Relaxed crystal structures

FeCo2Ga3 (P4/mmm), relaxed in r2SCAN:
{"group": "P4/mmm", "cell": {"a": 2.797, "c": 9.233}, "sites": [["Fe", "1a", 0, 0, 0], ["Co", "2g", 0, 0, 0.34], ["Ga", "1d", 0.5, 0.5, 0.5], ["Ga", "2h", 0.5, 0.5, 0.1779]]}
